Relaxed surfaces of AuPdBi3 (Pm)

Miller indices refer to the conventional cell with roughly a = 7.9 Å, b = 4.3 Å, c = 7.7 Å, beta = 99.0°. A slab's termination, or an adsorbate's site, needn't be the most stable one. Unless it was free, the lattice is the bulk crystal's, which may come from another functional.

A (001) slab (4 Au, 12 Bi and 4 Pd atoms), relaxed in r2SCAN with the first 8 atoms held:
20
Lattice="4.2696 0 0 0 7.8288 0 0 0 27.6663" pbc="T T F"
Au 0 0.234 10.801
Au 2.135 4.065 11.949
Bi 2.135 1.247 12.412
Bi 0 5.854 12.697
Bi 2.135 4.03 14.97
Bi 0 0.813 15.241
Pd 0 5.825 15.501
Pd 2.135 1.879 16.87
Bi 2.135 3.338 7.24
Bi 0 0.031 7.569
Pd 0 5.047 7.908
Pd 2.135 1.168 9.052
Bi 2.135 6.127 9.471
Bi 0 3.047 9.91
Bi 2.135 6.853 17.231
Bi 0 3.771 17.69
Au 0 0.874 18.558
Au 2.135 4.826 19.611
Bi 2.135 2.033 20.024
Bi 0 6.509 20.327

A (001) slab (4 Au, 12 Bi and 4 Pd atoms), relaxed in r2SCAN with the first 10 atoms held:
20
Lattice="4.2696 0 0 0 7.8288 0 0 0 27.6663" pbc="T T F"
Bi 2.135 3.338 5.99
Bi 0 0.031 6.319
Pd 0 5.047 6.658
Pd 2.135 1.168 7.802
Bi 2.135 6.127 8.221
Bi 0 3.047 8.66
Au 0 0.234 9.551
Au 2.135 4.065 10.699
Bi 2.135 1.247 11.162
Bi 0 5.854 11.447
Bi 2.135 4.083 13.707
Bi 0 0.902 13.982
Pd 0 5.907 14.205
Pd 2.135 1.978 15.691
Bi 2.135 6.939 15.957
Bi 0 3.864 16.426
Au 0 0.942 17.325
Au 2.135 4.903 18.343
Bi 2.135 2.114 18.778
Bi 0 6.572 19.073

A (001) slab with H added as an adsorbate (8 Au, 24 Bi, 1 H and 8 Pd atoms), relaxed in r2SCAN with the first 20 atoms held:
41
Lattice="-8.5392 0 0 -4.2696 -7.8288 0 0 0 27.6663" pbc="T T F"
Bi -8.539 -1.32 6.089
Bi -4.27 -1.32 6.089
Bi -10.674 -5.796 6.392
Bi -6.404 -5.796 6.392
Au -6.404 -3.003 6.806
Au -2.135 -3.003 6.806
Au -8.539 -6.955 7.858
Au -4.27 -6.955 7.858
Bi -8.539 -4.058 8.726
Bi -4.27 -4.058 8.726
Bi -6.404 -0.976 9.185
Bi -2.135 -0.976 9.185
Pd -10.674 -5.95 9.546
Pd -6.404 -5.95 9.546
Pd -8.539 -2.004 10.915
Pd -4.27 -2.004 10.915
Bi -8.539 -7.016 11.175
Bi -4.27 -7.016 11.175
Bi -6.404 -3.799 11.447
Bi -2.135 -3.799 11.447
Bi -8.539 -2.071 13.732
Bi -4.27 -2.054 13.723
Bi -10.686 -6.755 13.958
Bi -6.392 -6.755 13.958
Au -10.679 -3.937 14.372
Au -6.399 -3.937 14.372
Au -8.539 -7.689 15.64
Au -4.27 -7.721 15.664
Bi -4.27 -4.889 16.46
Bi -8.539 -4.792 16.483
Bi -6.386 -1.81 16.895
Bi -2.153 -1.81 16.895
Pd -10.636 -6.737 17.329
Pd -6.443 -6.737 17.329
Pd -4.27 -2.887 18.452
Pd -8.539 -2.853 18.563
Bi -4.27 -0.069 18.829
Bi -8.539 -0.004 18.838
Bi -10.686 -4.601 19.171
Bi -6.393 -4.601 19.171
H -8.539 -2.135 20.02

A (001) slab with H added as an adsorbate (8 Au, 24 Bi, 1 H and 8 Pd atoms), relaxed in r2SCAN with the first 20 atoms held:
41
Lattice="-8.5392 0 0 -4.2696 -7.8288 0 0 0 27.6663" pbc="T T F"
Bi -10.674 -4.491 5.99
Bi -6.404 -4.491 5.99
Bi -8.539 -7.797 6.319
Bi -4.27 -7.797 6.319
Pd -8.539 -2.782 6.658
Pd -4.27 -2.782 6.658
Pd -10.674 -6.661 7.802
Pd -6.404 -6.661 7.802
Bi -6.404 -1.701 8.221
Bi -2.135 -1.701 8.221
Bi -8.539 -4.781 8.66
Bi -4.27 -4.781 8.66
Au -8.539 -7.595 9.551
Au -4.27 -7.595 9.551
Au -6.404 -3.764 10.699
Au -2.135 -3.764 10.699
Bi -10.674 -6.582 11.162
Bi -6.404 -6.582 11.162
Bi -8.539 -1.975 11.447
Bi -4.27 -1.975 11.447
Bi -6.407 -3.828 13.762
Bi -2.132 -3.828 13.762
Bi -8.539 -7.015 14.06
Bi -4.27 -7.017 14.078
Pd -8.539 -1.999 14.238
Pd -4.27 -2.004 14.247
Pd -10.738 -5.896 15.789
Pd -6.34 -5.896 15.789
Bi -6.403 -0.954 15.984
Bi -2.136 -0.954 15.984
Bi -4.27 -4.042 16.328
Bi -8.539 -4.004 16.375
Au -8.539 -6.902 17.236
Au -4.27 -7.13 17.544
Bi -10.677 -5.871 18.844
Bi -6.401 -5.871 18.844
Bi -8.539 -1.918 18.823
Au -5.922 -3.038 18.974
Au -2.617 -3.038 18.974
H -4.27 -3.575 19.394
Bi -4.27 -0.728 19.503

A (001) slab with CO added as an adsorbate (8 Au, 24 Bi, 1 C, 1 O and 8 Pd atoms), relaxed in r2SCAN with the first 20 atoms held:
42
Lattice="-8.5392 0 0 -4.2696 -7.8288 0 0 0 27.6663" pbc="T T F"
Bi -8.539 -1.32 6.089
Bi -4.27 -1.32 6.089
Bi -10.674 -5.796 6.392
Bi -6.404 -5.796 6.392
Au -6.404 -3.003 6.806
Au -2.135 -3.003 6.806
Au -8.539 -6.955 7.858
Au -4.27 -6.955 7.858
Bi -8.539 -4.058 8.726
Bi -4.27 -4.058 8.726
Bi -6.404 -0.976 9.185
Bi -2.135 -0.976 9.185
Pd -10.674 -5.95 9.546
Pd -6.404 -5.95 9.546
Pd -8.539 -2.004 10.915
Pd -4.27 -2.004 10.915
Bi -8.539 -7.016 11.175
Bi -4.27 -7.016 11.175
Bi -6.404 -3.799 11.447
Bi -2.135 -3.799 11.447
Bi -8.539 -2.104 13.71
Bi -4.27 -2.112 13.722
Bi -10.635 -6.772 13.967
Bi -6.443 -6.772 13.967
Au -10.643 -3.953 14.394
Au -6.435 -3.953 14.394
Au -4.27 -7.773 15.594
Au -8.539 -7.781 15.66
Bi -4.27 -4.943 16.326
Bi -8.539 -4.875 16.644
Bi -6.49 -1.921 16.946
Bi -2.049 -1.921 16.946
Pd -10.657 -6.844 17.276
Pd -6.421 -6.844 17.276
Pd -4.27 -2.993 18.368
Bi -4.27 -7.803 18.805
Bi -4.27 -0.221 18.761
Pd -8.539 -2.997 18.853
Bi -10.829 -4.789 19.172
Bi -6.249 -4.789 19.172
C -8.539 -2.68 20.764
O -8.539 -2.585 21.903

A (001) slab (8 Au, 24 Bi and 8 Pd atoms), relaxed in r2SCAN with the first 20 atoms held:
40
Lattice="-8.5392 0 0 -4.2696 -7.8288 0 0 0 27.6663" pbc="T T F"
Bi -8.539 -1.32 6.089
Bi -4.27 -1.32 6.089
Bi -10.674 -5.796 6.392
Bi -6.404 -5.796 6.392
Au -6.404 -3.003 6.806
Au -2.135 -3.003 6.806
Au -8.539 -6.955 7.858
Au -4.27 -6.955 7.858
Bi -8.539 -4.058 8.726
Bi -4.27 -4.058 8.726
Bi -6.404 -0.976 9.185
Bi -2.135 -0.976 9.185
Pd -10.674 -5.95 9.546
Pd -6.404 -5.95 9.546
Pd -8.539 -2.004 10.915
Pd -4.27 -2.004 10.915
Bi -8.539 -7.016 11.175
Bi -4.27 -7.016 11.175
Bi -6.404 -3.799 11.447
Bi -2.135 -3.799 11.447
Bi -8.539 -2.075 13.728
Bi -4.27 -2.075 13.725
Bi -10.676 -6.741 13.983
Bi -6.402 -6.741 13.983
Au -10.675 -3.923 14.381
Au -6.404 -3.923 14.381
Au -8.539 -7.724 15.647
Au -4.27 -7.722 15.656
Bi -8.539 -4.901 16.465
Bi -4.27 -4.898 16.464
Bi -6.403 -1.834 16.924
Bi -2.136 -1.834 16.924
Pd -10.669 -6.79 17.355
Pd -6.409 -6.79 17.355
Pd -8.539 -2.919 18.478
Pd -4.27 -2.919 18.48
Bi -8.539 -0.106 18.83
Bi -4.27 -0.103 18.836
Bi -10.672 -4.637 19.155
Bi -6.407 -4.637 19.155
